Relaxed surfaces of Te4SbAu (P-3m1)

Miller indices refer to the conventional cell with roughly a = 4.2 Å, c = 22.8 Å. A slab's termination, or an adsorbate's site, needn't be the most stable one. Unless it was free, the lattice is the bulk crystal's, which may come from another functional.

A (0001) slab (2 Au, 2 Sb and 8 Te atoms), relaxed in r2SCAN+D4:
12
Lattice="4.2033 0 0 -2.1016 3.6401 0 0 0 34.1353" pbc="T T F"
Te 0 2.427 7.175
Sb 0 0 8.93
Te 2.102 1.213 10.84
Te 0 2.427 13.03
Au 0 0 14.497
Te 2.102 1.213 15.92
Te 0 2.427 18.215
Au 0 0 19.639
Te 2.102 1.213 21.106
Te 0 2.427 23.295
Sb 0 0 25.205
Te 2.102 1.213 26.96
